Relaxed point defects in BaZrO3 (Pm-3m)

Each is one defect in a periodic cell, named by the atoms that it adds and removes. Nearby atoms may have rearranged, and its site needn't be the most stable one. Unless it was free, the lattice is the bulk crystal's, which may come from another functional.

Ba in place of one O atom (Ba13O35Zr12, charge +4), loosely relaxed in r2SCAN:
60
Lattice="4.2051 8.4101 4.2051 4.2051 4.2051 -8.4101 -4.2051 8.4101 -4.2051" pbc="T T T"
O 0.012 11.023 -10.498
O 1.954 14.703 -8.519
O -2.047 10.522 -8.365
O 2.053 10.49 -8.385
Ba 4.244 12.556 -8.351
O 2.238 6.251 -8.312
Ba 4.298 16.884 -8.303
Ba -0.012 12.324 -7.822
Zr 6.223 10.42 -6.384
Ba 4.235 5.279 -6.281
Zr 1.66 6.427 -6.322
O -0.183 6.746 -6.28
O 2.389 8.322 -6.292
O 6.003 8.329 -6.345
Zr 2.148 10.416 -6.252
O 4.191 10.593 -6.331
O 2.073 12.581 -6.263
O 4.2 14.636 -6.338
Zr 2.121 14.729 -6.329
Zr 6.276 14.726 -6.313
O 2.276 16.858 -6.332
O 6.155 16.862 -6.271
O -0.02 10.341 -6.152
Zr -2.192 10.429 -6.225
O 2.27 6.239 -4.326
Ba 4.196 12.557 -4.304
Ba 0.083 12.682 -4.277
Ba 4.095 16.893 -4.262
O 2.191 10.467 -4.185
O 6.337 10.493 -4.236
O 2.093 14.707 -4.249
Ba 0.001 4.154 -4.128
Ba -0.041 8.436 -4.125
Ba 4.248 8.448 -4.115
O -2.308 10.4 -4.047
O -0.004 6.234 -2.191
O -0.052 14.494 -2.186
O 1.883 16.794 -2.184
O -0.041 2.163 -2.106
Zr 2.101 6.312 -2.132
O 4.212 6.344 -2.091
Zr -2.09 6.369 -2.092
O 2.016 8.412 -2.111
O -1.83 8.505 -2.05
O 4.289 10.391 -2.069
Zr 2.264 10.516 -2.085
Zr 6.337 10.582 -2.103
Zr -1.644 10.671 -2.075
O 0.214 10.918 -2.125
O 2.415 12.635 -2.135
O 6.075 12.696 -2.118
Zr 2.03 14.631 -2.15
O 2.132 4.16 -2.019
Ba -0.042 4.252 -0.11
Ba 4.202 8.397 -0.072
O 2.062 6.278 -0.047
O 2.136 10.555 0.018
O 1.995 14.714 -0.013
O 2.112 8.37 2.021
Ba 4.101 8.134 3.653

Ba in place of one O atom (Ba13O35Zr12, charge +3, atomic moments summing to 0.5 μB), loosely relaxed in r2SCAN:
60
Lattice="4.2051 8.4101 4.2051 4.2051 4.2051 -8.4101 -4.2051 8.4101 -4.2051" pbc="T T T"
O 0.011 10.791 -10.521
O 1.919 14.679 -8.517
Ba 4.168 8.435 -8.445
O -2.043 10.518 -8.355
O 2.056 10.53 -8.382
Ba 4.222 12.579 -8.368
O 2.27 6.234 -8.328
Ba -0.034 12.361 -7.756
Ba 4.242 5.125 -6.278
Zr 1.783 6.429 -6.323
O -0.113 6.585 -6.284
O 2.064 8.441 -6.29
O 4.191 10.504 -6.328
O 2.096 12.617 -6.259
O 0.004 14.735 -6.256
Zr 2.116 14.746 -6.319
O 4.198 14.677 -6.347
Zr 6.276 14.744 -6.325
O 2.218 16.843 -6.345
O 6.202 16.844 -6.257
Zr -2.19 10.456 -6.23
Zr 2.127 10.476 -6.243
O -0.049 10.443 -6.091
O 2.324 6.216 -4.312
Ba 4.209 12.577 -4.272
Ba 0.006 4.161 -4.154
Ba -0.038 8.431 -4.17
Ba 4.228 8.432 -4.187
O 2.202 10.517 -4.18
O 6.327 10.518 -4.242
Ba 0.074 12.699 -4.207
O 2.13 14.731 -4.245
Ba 4.124 16.909 -4.228
O -2.374 10.387 -4.056
O 0.009 6.228 -2.219
O -0.019 14.623 -2.229
O 1.988 16.809 -2.15
Zr -2.08 6.346 -2.09
Zr 2.088 6.321 -2.117
O -1.82 8.442 -2.072
O 2.031 8.409 -2.144
O 4.264 10.406 -2.055
Zr 2.237 10.512 -2.093
Zr 6.327 10.556 -2.112
Zr -1.735 10.659 -2.088
O 0.16 10.775 -2.131
O 2.304 12.628 -2.137
O 6.073 12.637 -2.114
Zr 2.067 14.657 -2.147
O 2.1 4.174 -1.99
Ba 4.212 8.406 -0.075
O 2.037 6.339 -0.049
O 2.117 10.557 0.009
O 2.017 14.702 -0.024
Ba 0.069 12.695 0.068
O 2.121 4.232 2.043
Zr 2.037 6.274 2.029
O 2.085 8.406 2.031
O 4.165 10.535 2.059
Ba 4.122 8.165 3.625

Ba in place of one Zr atom (Ba13O36Zr11, charge -2), loosely relaxed in r2SCAN:
60
Lattice="4.2051 8.4101 4.2051 4.2051 4.2051 -8.4101 -4.2051 8.4101 -4.2051" pbc="T T T"
Ba 2.037 14.592 -10.451
O 0.035 10.703 -10.42
Ba 4.21 8.387 -8.394
O 2.237 10.528 -8.408
Ba -0.043 12.557 -8.37
Ba 4.168 16.853 -8.411
O 1.478 14.674 -8.098
O 3.895 6.13 -6.874
O 4.157 14.588 -6.592
O 0.033 10.375 -6.545
Zr 2.041 6.305 -6.323
O 2.23 8.424 -6.346
Zr -2.11 10.515 -6.338
Zr 2.102 10.521 -6.32
Zr 6.288 10.55 -6.323
Zr 2.073 14.716 -6.253
Zr 6.262 14.715 -6.308
O 2.255 16.842 -6.333
O 4.184 10.738 -6.221
O 1.959 12.608 -6.18
O 6.158 16.762 -6.246
O -0.043 6.511 -6.143
O 6.117 8.64 -6.036
O -1.77 10.729 -4.44
Ba 0.057 8.446 -4.255
O 5.905 14.679 -4.257
O 2.277 6.398 -4.215
Ba 4.184 8.45 -4.179
O 2.01 10.442 -4.211
O 6.433 10.712 -4.186
Ba 0.024 12.61 -4.168
Ba 4.181 12.597 -4.21
O 2.256 14.787 -4.151
Ba 4.188 16.818 -4.212
O 2.296 4.207 -2.294
O 0.062 5.916 -2.188
O -1.495 8.085 -2.206
O 4.263 10.365 -2.234
O 2.369 12.636 -2.178
O 0.004 14.637 -2.221
Zr -2.063 6.232 -2.109
Zr 2.111 6.276 -2.108
O 1.962 8.393 -2.059
Zr 2.145 10.511 -2.086
Zr 6.324 10.537 -2.119
Zr 2.115 14.701 -2.086
O 6.098 12.621 -1.983
O 1.986 16.823 -2.041
O -0.012 2.217 -1.944
O 0.247 10.864 -1.875
O 4.147 6.418 -1.706
O 1.909 6.258 0.01
Ba 0.038 8.353 -0.027
Ba 4.223 8.433 0.024
O 2.339 10.53 0.013
O 6.204 10.459 -0.045
Ba 4.211 12.579 0.005
O 1.949 14.566 -0.004
O 2.249 8.457 2.064
Ba 4.188 8.36 4.108

Ba in place of one Zr atom (Ba13O36Zr11, charge -1, atomic moments summing to 0.9 μB), loosely relaxed in r2SCAN:
60
Lattice="4.2051 8.4101 4.2051 4.2051 4.2051 -8.4101 -4.2051 8.4101 -4.2051" pbc="T T T"
Zr 2.039 10.39 -10.509
O 0.044 10.874 -10.412
Ba 2.079 14.389 -10.441
Ba -0.035 8.401 -8.358
Ba 4.24 8.37 -8.357
O 2.191 10.503 -8.424
Ba 4.144 16.811 -8.443
Ba -0.098 12.611 -8.278
O 1.566 14.807 -8.119
O 3.927 6.163 -6.805
O 0.011 10.458 -6.519
O 4.173 14.609 -6.542
Zr 2.04 6.3 -6.326
O 2.179 8.432 -6.325
O 6.125 8.524 -6.265
Zr -2.134 10.515 -6.33
Zr 2.1 10.538 -6.334
Zr 6.297 10.485 -6.313
O 1.999 12.624 -6.255
Zr 6.273 14.702 -6.302
O 6.162 16.787 -6.303
O 4.189 10.674 -6.222
Zr 2.1 14.731 -6.243
O 2.306 16.863 -6.238
O -0.057 6.499 -6.148
O -1.801 10.612 -4.416
Ba 0.105 8.465 -4.335
O 5.952 14.712 -4.252
O 2.266 6.358 -4.207
Ba 4.195 8.461 -4.228
O 2.029 10.497 -4.222
O 6.437 10.57 -4.201
Ba -0.014 12.572 -4.154
Ba 4.174 12.602 -4.201
O 2.229 14.736 -4.145
O 2.137 4.243 -2.197
O 0.002 6.061 -2.22
O -1.172 7.961 -2.156
O 4.269 10.369 -2.226
O -0.012 14.62 -2.221
Zr 2.158 6.335 -2.086
O 2.005 8.409 -2.1
Zr 2.144 10.52 -2.09
Zr 6.312 10.543 -2.106
O 2.363 12.638 -2.118
O 6.07 12.627 -2.063
Zr 2.095 14.703 -2.078
O 1.972 16.827 -2.119
O -0.031 2.199 -1.953
O 0.229 10.863 -1.925
O 4.158 6.381 -1.761
O 1.922 6.329 0.003
Ba 4.22 8.426 0.022
O 2.306 10.5 0.015
O 6.217 10.538 -0.04
Ba 4.204 12.596 -0.015
O 1.89 14.649 0.013
Ba 0.115 8.345 0.083
O 2.206 8.43 2.101
Ba 4.12 8.373 4.086

Zr in place of one O atom (Ba12O35Zr13, charge +2, atomic moments summing to 1.6 μB), loosely relaxed in r2SCAN:
60
Lattice="4.2051 8.4101 4.2051 4.2051 4.2051 -8.4101 -4.2051 8.4101 -4.2051" pbc="T T T"
O 2.104 12.572 -10.502
O 0.043 10.5 -10.422
O 1.589 14.966 -8.583
O 2.26 10.485 -8.452
Ba 0.046 12.626 -8.404
Ba 4.148 16.829 -8.397
O 4.162 14.689 -6.585
O 2.15 8.333 -6.464
Zr 1.977 6.177 -6.438
O 0.033 10.437 -6.41
O 2.16 12.574 -6.405
Zr 6.255 14.659 -6.35
O 2.276 4.201 -6.287
Zr 2.112 10.445 -6.345
Zr 6.279 10.426 -6.315
Zr -2.069 10.464 -6.343
O 6.212 12.53 -6.349
Zr 2.119 14.672 -6.284
O 4.194 10.191 -6.185
O 2.201 16.811 -6.161
O -0.03 6.299 -6.101
O 0.017 14.713 -6.083
Zr 4.204 7.796 -5.786
O 2.574 6.545 -4.343
Ba 0.098 8.358 -4.266
O -1.935 10.403 -4.265
Ba 4.16 12.496 -4.256
O 6.07 14.589 -4.267
O 2.032 10.501 -4.19
O 6.368 10.454 -4.183
Ba -0.01 12.605 -4.236
O 2.269 14.61 -4.242
Ba 4.209 16.805 -4.236
Ba 4.239 8.606 -3.273
O 0.042 6.278 -2.355
O 2.123 4.2 -2.187
Zr -1.991 10.372 -2.219
O -0.039 14.682 -2.223
O 2.075 16.785 -2.196
Zr -2.089 6.27 -2.145
Zr 2.127 6.294 -2.134
Zr 2.041 10.586 -2.055
O 2.037 12.625 -2.099
Zr 2.08 14.693 -2.104
O 2.016 8.425 -2.021
Zr 6.413 10.555 -2.04
O 4.226 10.756 -2.027
O -0.002 10.586 -1.886
Ba 0.007 4.205 -0.351
O 1.959 6.284 -0.056
Ba -0.001 16.779 -0.064
Ba 0.052 8.326 -0.026
O 2.208 10.481 0.003
O 6.28 10.524 0.005
Ba 4.162 12.528 0.004
O 1.948 14.719 -0.026
Ba 4.18 8.38 0.165
O 2.027 4.128 1.904
O 2.086 12.567 2.07
O 4.19 10.441 2.16

Zr in place of one O atom (Ba12O35Zr13, charge +4), loosely relaxed in r2SCAN:
60
Lattice="4.2051 8.4101 4.2051 4.2051 4.2051 -8.4101 -4.2051 8.4101 -4.2051" pbc="T T T"
O 0.005 10.873 -10.331
Zr -0.001 13.129 -9.961
O 1.43 14.374 -8.773
Ba -0.032 8.554 -8.435
O 2.185 10.574 -8.39
Ba 4.178 12.61 -8.392
Ba 0.006 12.393 -7.419
O 4.147 14.748 -6.649
O 2.301 4.288 -6.525
Zr 1.919 6.421 -6.448
O 6.253 12.645 -6.353
Zr 6.229 14.755 -6.376
O 2.176 16.852 -6.39
O 2.273 8.382 -6.268
O 6.281 8.426 -6.298
Zr -2.214 10.446 -6.298
Zr 6.288 10.539 -6.318
O 6.209 16.897 -6.338
O 0.021 10.267 -6.218
Zr 2.202 10.442 -6.238
O 4.232 10.51 -6.216
O 2.203 12.635 -6.182
Zr 2.141 14.752 -6.187
O -0.022 6.318 -6.053
O 0.029 14.706 -6.099
O 2.711 5.976 -4.518
O 6.069 14.812 -4.277
O 2.065 2.142 -4.199
Ba 0.02 4.2 -4.18
Ba 4.24 8.359 -4.193
Ba -0.036 8.481 -4.192
O 2.071 10.523 -4.187
O 6.443 10.528 -4.235
O -2.025 10.597 -4.235
Ba 4.215 12.58 -4.228
O 2.323 14.79 -4.219
Ba 0.071 12.654 -4.058
O -0.002 6.413 -2.275
O -2.323 8.499 -2.349
O -0.009 14.727 -2.273
O 2.186 8.394 -2.224
Zr -1.931 10.643 -2.215
O 4.268 10.63 -2.165
O 2.061 12.625 -2.163
O 1.972 4.231 -2.056
Zr -2.092 6.339 -2.113
Zr 2.177 10.512 -2.106
Zr 6.316 10.529 -2.134
Zr 2.096 14.709 -2.074
O 2.019 16.812 -2.121
O -0.058 2.12 -2.033
Zr 2.095 6.338 -2.042
O 0.033 10.459 -1.964
Ba -0.014 4.213 -0.062
O 1.968 6.353 -0.042
Ba 4.186 8.443 -0.021
O 2.25 10.543 -0.033
Ba 0.05 12.672 -0.015
O 1.924 14.698 -0.015
Ba 4.141 8.359 3.87

Zr in place of one O atom (Ba12O35Zr13, charge +6), loosely relaxed in r2SCAN:
60
Lattice="4.2051 8.4101 4.2051 4.2051 4.2051 -8.4101 -4.2051 8.4101 -4.2051" pbc="T T T"
O -0.042 10.584 -10.528
O 1.972 14.217 -8.483
O 2.117 10.532 -8.447
Ba -0.015 12.138 -8.321
Zr 1.98 6.425 -6.451
O 2.08 16.776 -6.495
O 2.219 8.351 -6.404
O -0.026 10.321 -6.377
Zr 2.057 10.518 -6.353
O 4.155 14.652 -6.363
O 4.016 5.644 -6.259
Zr -2.164 10.464 -6.342
O 4.17 10.579 -6.31
Zr 6.266 10.628 -6.326
Zr 2.135 14.615 -6.271
O 1.963 12.574 -6.228
O 6.245 16.772 -6.227
O 5.547 7.912 -5.794
Zr 4.415 6.64 -4.576
O 2.3 6.332 -4.329
Ba 0.037 8.329 -4.282
O -2.15 10.635 -4.252
Ba 0.013 12.592 -4.251
O 2.014 14.761 -4.263
O 1.938 10.533 -4.223
O 6.251 10.724 -4.181
Ba 4.085 12.704 -4.246
O 6.272 14.464 -4.213
Ba 4.147 16.77 -4.239
Ba 4.014 9.248 -4.023
O 4.23 6.449 -2.493
O -1.931 8.316 -2.341
Zr -1.956 10.301 -2.315
O 2.195 4.183 -2.215
Zr -2.087 6.244 -2.159
O 0.037 6.215 -2.196
O 2.073 12.615 -2.213
Zr 2.074 6.274 -2.109
O 2.091 8.435 -2.081
Zr 6.341 10.307 -2.122
O -0.049 10.672 -2.073
O 4.253 10.767 -2.056
O -0.096 14.531 -2.088
O 4.208 14.602 -2.105
Zr 2.006 14.667 -2.097
O 2.027 16.771 -2.094
Zr 2.025 10.585 -2.022
Ba 0.01 4.223 -0.057
O 6.288 10.483 -0.074
Ba 0.022 16.737 -0.102
O 2.118 6.151 -0.022
Ba 0 8.35 -0.044
Ba 4.161 8.404 -0.014
O 2.057 10.592 0.001
Ba -0.009 12.599 -0.012
Ba 4.141 12.578 0.04
O 2.044 14.564 -0.036
O 2.133 8.369 1.934
Zr 2.091 10.504 2.079
O 4.173 10.507 2.06

Zr in place of one O atom (Ba12O35Zr13, charge -2), loosely relaxed in r2SCAN:
60
Lattice="4.2051 8.4101 4.2051 4.2051 4.2051 -8.4101 -4.2051 8.4101 -4.2051" pbc="T T T"
Zr 2.061 10.563 -10.52
Zr -0.007 12.658 -10.525
Zr 2.008 14.701 -10.516
Ba 0.018 8.44 -8.406
O 2.124 10.538 -8.378
Ba 4.189 12.656 -8.409
O 2.157 14.74 -8.362
Ba 4.187 16.849 -8.406
Ba 0.036 12.742 -7.927
Zr 2.185 6.298 -6.307
O -0.007 6.407 -6.288
O 2.282 8.41 -6.324
O 6.154 8.412 -6.303
O 0.029 10.421 -6.274
Zr -2.073 10.54 -6.318
Zr 2.137 10.495 -6.293
Zr 6.284 10.508 -6.324
O 4.207 10.632 -6.291
O 4.203 14.705 -6.324
Zr 2.128 14.774 -6.28
Zr 6.285 14.783 -6.325
O 2.09 16.825 -6.284
O 4.195 18.739 -6.31
O 2.068 12.622 -6.189
O 6.232 14.751 -4.251
O 2.111 2.151 -4.192
Ba 0.002 4.234 -4.21
O 2.061 6.378 -4.159
Ba -0.004 8.424 -4.197
Ba 4.213 8.429 -4.176
O 2.119 10.446 -4.194
O -2.057 10.53 -4.237
O 6.291 10.512 -4.235
Ba 4.227 12.641 -4.203
O 2.166 14.745 -4.202
Ba -0.018 12.612 -4.121
O 0.004 2.177 -2.17
O 2.168 12.635 -2.158
O -0.013 14.645 -2.177
O 2.07 16.838 -2.204
O 0 6.247 -2.103
Zr 2.042 6.351 -2.089
O -1.862 8.432 -2.117
O 4.177 10.446 -2.085
Zr 2.086 10.537 -2.098
O 0.016 10.621 -2.118
Zr 6.333 10.566 -2.092
O 6.057 12.644 -2.093
Zr 2.161 14.723 -2.113
O 2.135 4.227 -2.036
O 4.194 6.391 -2.009
O 2.028 8.431 -2.023
Ba 4.21 8.448 -0.085
Ba -0.01 4.219 -0.043
O 2.041 6.283 0.01
O 2.071 10.585 -0.013
O 2.095 14.733 -0.033
O 2.134 8.43 2.007
O 2.099 12.625 2.094
Ba 4.225 8.505 3.713

Zr in place of one O atom (Ba12O35Zr13, charge +3, atomic moments summing to 0.8 μB), loosely relaxed in r2SCAN:
60
Lattice="4.2051 8.4101 4.2051 4.2051 4.2051 -8.4101 -4.2051 8.4101 -4.2051" pbc="T T T"
O 0.005 10.862 -10.347
Zr -0.013 13.246 -9.947
O 1.507 14.459 -8.662
Ba -0.044 8.522 -8.446
O 2.183 10.543 -8.387
Ba 4.183 12.604 -8.412
Ba 0.014 12.327 -7.505
O 4.15 14.743 -6.637
Zr 1.938 6.421 -6.44
Zr 6.233 14.764 -6.373
O 2.167 16.851 -6.396
O 6.217 16.892 -6.351
O 2.237 8.396 -6.272
Zr -2.214 10.447 -6.28
O 6.263 12.649 -6.336
Zr 2.117 14.741 -6.254
O 0.009 10.291 -6.195
Zr 2.208 10.45 -6.233
O 4.237 10.495 -6.22
O 2.2 12.619 -6.206
O -0.032 6.291 -6.067
O 0.021 14.672 -6.105
O 2.636 6.034 -4.42
O 6.069 14.836 -4.275
Ba 0.019 4.204 -4.191
Ba 4.244 8.394 -4.188
Ba -0.042 8.469 -4.19
O 2.077 10.52 -4.186
O 6.443 10.523 -4.238
O -2.056 10.583 -4.224
Ba 4.213 12.593 -4.23
O 2.295 14.778 -4.245
Ba 0.054 12.659 -4.092
O 0.008 6.377 -2.282
O -2.206 8.479 -2.284
O 6.424 12.687 -2.318
O -0.005 14.743 -2.264
O 2.174 8.391 -2.22
Zr -1.953 10.638 -2.196
O 4.26 10.598 -2.166
O 2.061 12.621 -2.161
O 2 4.204 -2.051
Zr 2.112 6.322 -2.096
Zr -2.106 6.367 -2.106
Zr 2.17 10.514 -2.102
Zr 6.328 10.562 -2.121
Zr 2.099 14.704 -2.092
O 2.023 16.806 -2.125
O -0.061 2.109 -2.029
O 0.041 10.456 -1.963
Ba -0.005 4.222 -0.061
O 1.982 6.349 -0.055
Ba 4.193 8.429 -0.043
O 2.243 10.531 -0.032
O 6.264 10.533 0.012
Ba 0.053 12.683 -0.014
O 1.928 14.715 -0.022
O 2.105 4.235 2.094
Zr 2.093 6.342 2.075
Ba 4.157 8.353 3.903

Zr in place of one O atom (Ba12O35Zr13, charge +1, atomic moments summing to 0.8 μB), loosely relaxed in r2SCAN:
60
Lattice="4.2051 8.4101 4.2051 4.2051 4.2051 -8.4101 -4.2051 8.4101 -4.2051" pbc="T T T"
O 2.1 12.562 -10.5
O 0.045 10.484 -10.415
O 1.626 14.934 -8.539
O 2.257 10.48 -8.449
Ba 0.056 12.604 -8.399
Ba 4.156 16.823 -8.399
O 4.166 14.681 -6.58
Zr 2.009 6.184 -6.453
O 2.075 8.336 -6.486
O 0.019 10.467 -6.408
O 6.237 12.529 -6.351
O 2.136 12.582 -6.402
Zr 6.263 14.646 -6.351
O 2.282 4.187 -6.304
Zr 2.12 10.416 -6.325
Zr 6.266 10.386 -6.305
Zr -2.065 10.467 -6.343
Zr 2.114 14.675 -6.312
O 4.191 10.26 -6.217
O 2.207 16.807 -6.163
O -0.036 6.3 -6.083
O 0.014 14.745 -6.087
Zr 4.164 7.753 -5.737
O 2.569 6.525 -4.324
Ba 0.088 8.349 -4.268
O -1.946 10.377 -4.27
Ba 4.161 12.523 -4.256
O 6.062 14.582 -4.283
O 2.023 10.509 -4.186
O 6.377 10.458 -4.181
Ba -0.005 12.608 -4.24
O 2.264 14.61 -4.242
Ba 4.211 16.8 -4.233
Ba 4.263 8.694 -3.332
O 0.044 6.287 -2.353
O 2.12 4.206 -2.181
Zr -2.022 10.379 -2.223
O -0.03 14.69 -2.214
O 2.081 16.787 -2.206
Zr -2.086 6.268 -2.139
Zr 2.139 6.305 -2.143
O 2.038 12.625 -2.098
Zr 2.091 14.693 -2.112
O 2.02 8.431 -2.03
Zr 2.028 10.582 -2.047
Zr 6.415 10.556 -2.034
O 4.221 10.773 -2.009
O -0.003 10.596 -1.875
Ba 0.015 4.201 -0.331
O 1.97 6.285 -0.057
Ba -0.001 16.762 -0.078
Ba 0.046 8.314 -0.013
O 2.208 10.481 0.003
O 6.275 10.53 0.006
Ba 4.167 12.543 -0.002
O 1.943 14.718 -0.021
Ba 4.172 8.359 0.157
O 2.065 4.116 1.883
O 2.1 12.564 2.066
O 4.194 10.443 2.163

Zr in place of one O atom (Ba12O35Zr13, charge +5, atomic moments summing to 0.6 μB), loosely relaxed in r2SCAN:
60
Lattice="4.2051 8.4101 4.2051 4.2051 4.2051 -8.4101 -4.2051 8.4101 -4.2051" pbc="T T T"
O 0.003 10.95 -10.22
Zr -0.01 13.081 -10.026
O 1.387 14.362 -8.865
Ba -0.036 8.568 -8.42
O 2.191 10.581 -8.386
Ba 4.187 12.602 -8.355
Ba 0.02 12.402 -7.442
O 4.142 14.746 -6.63
Zr 1.852 6.411 -6.448
Zr 6.225 14.753 -6.367
O 2.188 16.86 -6.367
O 2.27 8.364 -6.266
O 6.257 8.406 -6.301
Zr -2.208 10.461 -6.293
Zr 6.279 10.515 -6.291
O 6.242 12.638 -6.339
O 6.196 16.908 -6.338
O 0.009 10.303 -6.185
Zr 2.2 10.435 -6.228
O 4.229 10.508 -6.202
O 2.194 12.638 -6.181
O 0.026 14.712 -6.124
Zr 2.143 14.752 -6.15
O -0.04 6.333 -6.027
O 2.814 5.932 -4.667
O 6.122 14.834 -4.268
O 2.061 2.169 -4.198
Ba -0.002 4.183 -4.159
Ba 4.235 8.347 -4.177
Ba -0.036 8.479 -4.195
O 2.084 10.521 -4.18
O 6.473 10.493 -4.222
O -2.11 10.598 -4.218
Ba 4.208 12.567 -4.233
O 2.325 14.782 -4.199
Ba 0.084 12.646 -4.068
O -2.326 8.504 -2.409
O 6.528 12.71 -2.431
O -0.005 6.404 -2.259
O -0.014 14.727 -2.273
O 2.179 8.393 -2.227
Zr -1.878 10.631 -2.217
O 4.28 10.64 -2.157
O 2.07 12.625 -2.155
O -0.061 2.129 -2.058
O 1.99 4.249 -2.066
Zr -2.075 6.338 -2.109
Zr 2.194 10.511 -2.102
Zr 6.305 10.522 -2.128
Zr 2.075 14.702 -2.062
O 2.03 16.819 -2.137
Zr 2.099 6.344 -1.978
O 0.053 10.482 -1.968
Ba -0.021 4.225 -0.065
O 1.964 6.354 -0.018
Ba 4.189 8.451 -0.015
O 2.241 10.535 -0.027
Ba 0.063 12.662 -0.009
O 1.898 14.7 -0.003
Ba 4.144 8.35 3.809

Zr in place of one O atom (Ba12O35Zr13, charge -1, atomic moments summing to 0.8 μB), loosely relaxed in r2SCAN:
60
Lattice="4.2051 8.4101 4.2051 4.2051 4.2051 -8.4101 -4.2051 8.4101 -4.2051" pbc="T T T"
Zr 2.068 10.541 -10.518
Zr -0.013 12.661 -10.509
Zr 2.029 14.729 -10.511
Ba 0.017 8.438 -8.399
O 2.113 10.544 -8.382
Ba 4.186 12.661 -8.42
O 2.146 14.741 -8.366
Ba 4.184 16.844 -8.425
Ba 0.047 12.731 -7.885
Zr 2.159 6.333 -6.309
O -0.009 6.368 -6.267
O 2.294 8.417 -6.33
O 6.143 8.416 -6.3
O 0.028 10.408 -6.278
Zr -2.071 10.541 -6.32
Zr 2.143 10.5 -6.287
Zr 6.276 10.508 -6.329
O 4.206 10.652 -6.286
O 4.206 14.705 -6.329
Zr 2.136 14.776 -6.274
Zr 6.282 14.779 -6.332
O 2.085 16.823 -6.285
O 4.199 18.718 -6.307
O 2.053 12.627 -6.194
O 2.124 2.144 -4.196
Ba 0.011 4.239 -4.216
O 2.068 6.394 -4.165
Ba -0.01 8.434 -4.183
Ba 4.209 8.436 -4.157
O -2.057 10.549 -4.239
O 2.117 10.454 -4.195
O 6.31 10.525 -4.232
Ba 4.228 12.642 -4.193
O 2.171 14.749 -4.2
O 6.224 14.756 -4.244
Ba -0.015 12.616 -4.123
O 0.011 2.181 -2.157
O 2.148 12.63 -2.154
O -0.014 14.633 -2.185
O 2.064 16.835 -2.182
O -2.092 4.209 -2.114
O 2.155 4.23 -2.065
O 0 6.263 -2.112
Zr 2.044 6.359 -2.086
O -1.925 8.429 -2.109
Zr 2.088 10.537 -2.099
O 4.181 10.469 -2.085
Zr 6.329 10.55 -2.101
O 0.008 10.571 -2.125
O 6.112 12.646 -2.1
Zr 2.151 14.715 -2.117
O 4.195 6.391 -2.008
O 2.045 8.433 -2.023
Ba -0.01 4.22 -0.056
Ba 4.207 8.447 -0.082
O 2.037 6.284 0.006
O 2.075 10.583 -0.012
O 2.072 14.733 -0.028
O 2.152 8.431 2.011
Ba 4.215 8.462 3.666

Zr in place of one Ba atom (Ba11O36Zr13, charge +2), loosely relaxed in r2SCAN:
60
Lattice="4.2051 8.4101 4.2051 4.2051 4.2051 -8.4101 -4.2051 8.4101 -4.2051" pbc="T T T"
Zr 2.076 10.548 -10.535
O 0.027 10.424 -10.268
O 1.854 14.689 -8.457
O 2.277 10.503 -8.401
Ba 0.006 12.564 -8.384
O 4.177 6.014 -6.872
O 4.225 14.735 -6.506
O 2.101 16.867 -6.451
O -1.985 8.401 -6.384
O 2.213 8.383 -6.357
O 0.004 10.494 -6.449
Zr 2.106 10.524 -6.331
O 2.105 12.625 -6.331
Zr 2.069 14.729 -6.35
O 0.045 6.268 -6.191
Zr 2.064 6.364 -6.231
O 6.234 8.427 -6.193
Zr -2.118 10.469 -6.229
O -0.005 14.719 -6.174
O 4.243 10.582 -6.105
O 6.441 12.652 -6.087
Ba -0.021 4.259 -4.229
O 2.302 6.253 -4.227
Ba -0.039 8.422 -4.176
Ba 4.18 8.434 -4.155
O 1.971 10.494 -4.212
O -1.79 10.581 -4.195
O 6.8 10.904 -4.206
Ba 0.023 12.621 -4.217
Ba 4.022 12.634 -4.203
Zr 7.532 12.977 -4.227
O 6.148 14.495 -4.219
O 2.236 14.759 -4.247
Ba 4.187 16.817 -4.191
O 4.254 10.554 -2.321
O 6.473 12.649 -2.326
O 0.015 14.661 -2.304
O 0.021 6.325 -2.23
O -1.952 4.165 -2.058
O 2.015 4.178 -2.078
Zr 2.088 6.294 -2.077
O -2.002 8.398 -2.052
O 2.122 8.407 -2.132
Zr -2.135 10.464 -2.148
Zr 2.094 10.512 -2.128
Zr 6.331 10.521 -2.073
O 2.119 12.611 -2.118
Zr 2.055 14.752 -2.085
O -0.001 10.529 -1.933
O -0.02 1.768 -1.55
Ba -0.024 12.672 -0.056
Ba 0.013 4.228 -0.01
O 1.988 6.385 0.039
Ba -0.045 8.394 -0.05
Ba 4.235 8.38 -0.007
O 2.362 10.472 0.011
O 6.122 10.569 -0.003
O 2.029 14.647 -0.001
Zr 2.045 10.572 1.999
Zr 2.11 6.299 2.103
